Relaxed structures from a DFT study of N on O's site in a stack of amorphous ZrO2 between TiN(001) electrodes with 5.2 more O per nm²

They can include metastable forms and reference structures, such as a clean host or a free molecule. Learned potentials proposed many of the starting structures, and made any amorphous part.

A periodic cell (N66O115Ti65Zr52), relaxed in r2SCAN:
298
Lattice="10.79 0 0 0 10.79 0 -0.3467 -0.4592 28.3002" pbc="T T T"
Ti 5.047 5.852 0.023
Ti 2.505 7.524 0.036
Ti 6.698 8.277 0.026
N 10.402 0.418 0.091
N 7.938 2.073 0.108
N 1.296 2.942 0.13
N 5.46 3.748 0.144
N 9.618 4.56 0.148
N 2.937 5.459 0.108
N 7.113 6.234 0.139
N 0.459 7.152 0.097
N 8.773 8.723 0.131
N 6.263 10.379 0.107
N 3.775 1.264 0.21
N 4.593 7.892 0.239
Ti 4.194 9.936 0.16
N 2.139 9.529 0.254
N 10.014 2.498 2.142
N 3.36 3.349 2.137
N 0.874 5.01 2.147
N 8.357 0.015 2.153
Ti 10.433 0.408 2.161
N 1.699 0.848 2.178
Ti 3.749 1.284 2.226
N 5.863 1.675 2.158
Ti 7.961 2.094 2.19
Ti 1.275 2.898 2.2
Ti 5.465 3.753 2.216
N 7.53 4.16 2.174
Ti 9.604 4.582 2.184
Ti 2.924 5.405 2.22
N 5.03 5.821 2.176
Ti 7.137 6.228 2.231
N 9.187 6.658 2.161
Ti 0.436 7.106 2.191
N 2.523 7.487 2.179
N 6.7 8.314 2.179
Ti 8.806 8.746 2.182
N 0.045 9.157 2.221
N 4.199 9.976 2.23
Ti 6.305 10.397 2.231
Ti 4.611 7.878 2.255
Ti 2.07 9.583 2.256
Ti 8.355 0.019 4.312
N 10.427 0.434 4.301
N 3.781 1.264 4.338
Ti 5.864 1.677 4.295
N 7.938 2.09 4.297
Ti 10.01 2.504 4.299
N 1.293 2.925 4.321
Ti 3.366 3.344 4.293
N 5.445 3.752 4.314
Ti 7.531 4.159 4.321
N 9.597 4.582 4.306
Ti 0.875 5.006 4.313
N 2.947 5.413 4.323
Ti 5.026 5.828 4.306
N 7.11 6.239 4.329
Ti 9.187 6.657 4.301
N 0.458 7.077 4.324
Ti 2.525 7.491 4.333
N 4.617 7.902 4.348
Ti 6.699 8.32 4.287
N 8.764 8.73 4.311
Ti 4.203 9.976 4.303
N 6.279 10.392 4.321
Ti 1.702 0.846 4.36
Ti 0.043 9.15 4.367
N 2.122 9.567 4.364
N 8.345 0.021 6.434
Ti 10.426 0.451 6.425
N 5.862 1.685 6.443
Ti 7.936 2.09 6.391
N 10.012 2.508 6.429
Ti 1.302 2.928 6.423
N 3.364 3.341 6.431
Ti 5.421 3.749 6.41
N 7.519 4.159 6.45
Ti 9.608 4.583 6.436
Ti 2.946 5.418 6.429
Ti 7.129 6.247 6.43
N 9.169 6.658 6.447
Ti 0.412 7.058 6.447
Ti 8.725 8.716 6.431
Ti 6.239 10.38 6.433
N 1.717 0.85 6.489
Ti 3.799 1.257 6.461
N 0.88 4.999 6.468
N 5.031 5.823 6.452
N 2.535 7.492 6.482
Ti 4.658 7.915 6.461
N 6.692 8.313 6.46
N 0.052 9.148 6.478
Ti 2.18 9.572 6.454
N 4.206 9.974 6.452
N 10.396 0.452 8.446
N 9.598 4.557 8.446
N 6.267 10.433 8.45
N 3.822 1.253 8.501
N 7.943 2.084 8.473
N 5.438 3.76 8.467
N 2.954 5.444 8.501
N 7.113 6.182 8.5
N 0.409 7.066 8.533
N 4.625 7.873 8.45
N 8.763 8.774 8.454
N 1.272 2.919 8.59
Ti -0.017 9.138 8.633
N 2.173 9.579 8.634
Ti 8.333 0.064 8.669
Ti 1.714 0.836 8.684
Ti 7.551 4.106 8.651
Ti 2.578 7.482 8.701
Ti 5.823 1.733 8.787
Ti 10.007 2.504 8.844
Ti 3.37 3.349 8.833
Ti 0.841 5.041 8.761
Ti 5.03 5.796 8.753
Ti 9.059 6.684 9.04
Ti 6.72 8.311 9.055
Ti 4.408 9.939 9.11
O 7.791 7.652 10.443
O 5.639 9.014 10.435
O 8.15 0.085 10.481
O 1.503 0.826 10.509
O 7.616 3.904 10.495
O 2.679 7.668 10.544
O 0.016 9.26 10.466
O 5.938 1.905 10.597
N 3.308 3.293 10.613
O 0.904 4.891 10.574
O 5.163 5.899 10.564
O 9.979 2.521 10.652
O 9.296 5.898 10.672
O 3.862 10.512 10.854
Zr 2.018 9.614 11.159
Zr 1.392 2.868 11.32
Zr 7.91 1.992 11.642
Zr 7.27 5.674 11.564
Zr 9.145 9.47 11.881
Zr 3.89 6.694 12.126
Zr 4.617 2.77 12.243
Zr 10.596 5.729 12.262
Zr 5.424 9.915 12.338
O 10.115 7.721 12.463
O 7.301 9.068 12.524
O 9.246 0.579 12.552
O 6.209 4.074 12.617
O 2.571 1.942 12.737
O 3.739 8.667 12.713
O 6.012 6.729 12.847
O 6.153 1.008 12.874
O 1.784 6.712 12.876
O 1.056 9.941 12.873
O 0.883 4.08 12.997
O 3.687 4.715 12.958
O 8.692 5.265 13.053
O 8.345 2.609 13.549
O 4.007 0.007 13.955
Zr 2.031 0.631 14.206
Zr 0.391 8.265 14.166
O 9.238 9.317 14.151
O 4.696 2.808 14.297
O 3.95 6.654 14.288
Zr 5.348 5.003 14.441
Zr 2.089 5.246 14.354
Zr 7.383 8.033 14.429
O 5.795 9.185 14.423
O 0.088 6.145 14.483
Zr 9.099 0.872 14.569
O 0.251 1.469 14.653
Zr 8.367 4.217 14.943
O 7.093 6.071 15.018
Zr 3.834 8.725 14.961
Zr 5.394 1.074 15.118
O 1.943 9.439 15.149
O 7.327 0.775 15.728
O 6.624 3.781 15.811
O 2.417 1.511 15.993
O 9.248 2.608 16.01
O 1.037 4.205 16.023
O 2.116 6.682 15.963
O -0.187 8.115 16.071
O 4.274 4.923 16.264
O 9.724 0.032 16.461
O 9.146 5.396 16.488
O 7.349 8.222 16.544
O 4.518 10.297 16.469
Zr 0.529 2.338 16.629
O 4.591 7.735 16.593
Zr 0.235 6.145 16.707
O 4.825 1.996 16.832
Zr 8.378 1.051 17.63
Zr 3.39 6.357 17.554
Zr 0.039 9.446 17.61
Zr 5.464 3.701 17.652
O 1.089 0.438 17.807
Zr 8.035 6.594 17.753
Zr 5.669 9.049 17.79
Zr 3.278 0.986 17.902
O 9.952 7.429 18.248
O 9.95 2.244 18.44
O 1.419 5.925 18.42
O 6.932 -0.139 18.476
O 1.881 2.651 18.498
O 7.205 2.659 18.464
O 1.786 8.742 18.502
O 6.575 5.42 18.569
O 4.012 4.813 18.743
O 4.444 10.29 19.024
O 9.634 10.356 19.044
O 4.421 7.624 19.059
O 7.135 7.972 19.121
O 4.433 2.249 19.202
O 9.218 5.281 19.2
Zr 0.405 1.213 19.709
O 2.351 0.412 19.945
Zr 2.905 3.673 20.015
Zr 8.17 3.738 19.977
Zr 0.048 6.528 19.975
Zr 3.026 9.06 20.029
Zr 5.93 0.916 20.17
Zr 5.887 6.692 20.433
Zr 8.202 9.375 20.503
O 8.002 0.709 20.763
O 10 8.222 20.761
O 6.439 2.752 20.987
O 1.643 7.654 21.02
O 6.211 9.763 20.997
O 1.286 2.579 21.104
O 1.731 5.103 21.1
O 9.512 2.888 21.238
O 7.22 5.111 21.239
O 4.545 5.331 21.368
O 0.207 0.246 21.603
O 10.019 5.59 21.647
O 7.277 7.589 21.62
O 4.361 7.841 21.607
O 3.682 2.952 21.7
O 4.661 0.657 21.825
Zr 2.635 1.112 21.996
O 2.722 9.788 21.995
Zr 2.872 6.356 22.345
Zr 0.493 8.952 22.333
Zr 5.564 3.796 22.438
Zr 0.29 4.044 22.409
Zr 9.042 1.144 22.503
O 8.899 9.75 22.457
Zr 5.009 9.57 22.664
Zr 8.258 6.217 22.76
O 7.727 2.394 23.502
O 9.989 7.645 23.555
O 1.918 7.761 23.586
O 10.398 2.509 23.687
O 6.7 5.109 23.743
O 2.123 1.819 23.844
O 1.463 5.153 23.799
O 9.531 4.952 24.045
O 3.976 5.693 23.991
O 6.616 9.938 23.974
O 1.045 10.099 24.028
O 4.88 2.873 24.069
O 7.525 7.404 24.308
O 3.95 -0.212 24.374
O 9.427 0.294 24.429
O 4.652 8.229 24.398
Zr 8.604 9.186 24.485
Zr 8.625 3.332 24.94
Zr 5.705 6.53 24.926
Zr 0.46 1.064 24.97
Zr 2.454 9.034 25.062
Zr 3.796 1.752 25.167
Zr -0.238 6.43 25.267
Zr 2.726 5.159 25.583
Zr 5.649 9.805 25.784
O 9.965 8.27 26.021
O 1.996 7.094 26.216
O 2.013 1.129 26.323
O 9.818 2.182 26.299
O 0.696 4.773 26.322
O 7.758 10.079 26.33
O 5.331 1.008 26.41
O 3.164 3.347 26.363
O 7.228 3.643 26.353
O 4.625 5.608 26.444
O 8.973 5.902 26.402
O 6.179 7.881 26.492
O 0.842 9.933 26.526
O 3.762 9.406 26.617
Ti -0.238 8.804 27.762
Ti 1.442 0.327 27.963
Ti 7.162 3.689 28.118
Ti 7.98 10.317 28.125
Ti 9.687 2.066 28.161
Ti 0.532 4.541 28.162
Ti 8.834 6.203 28.167
Ti 5.5 1.241 28.284
Ti 2.986 2.897 28.278
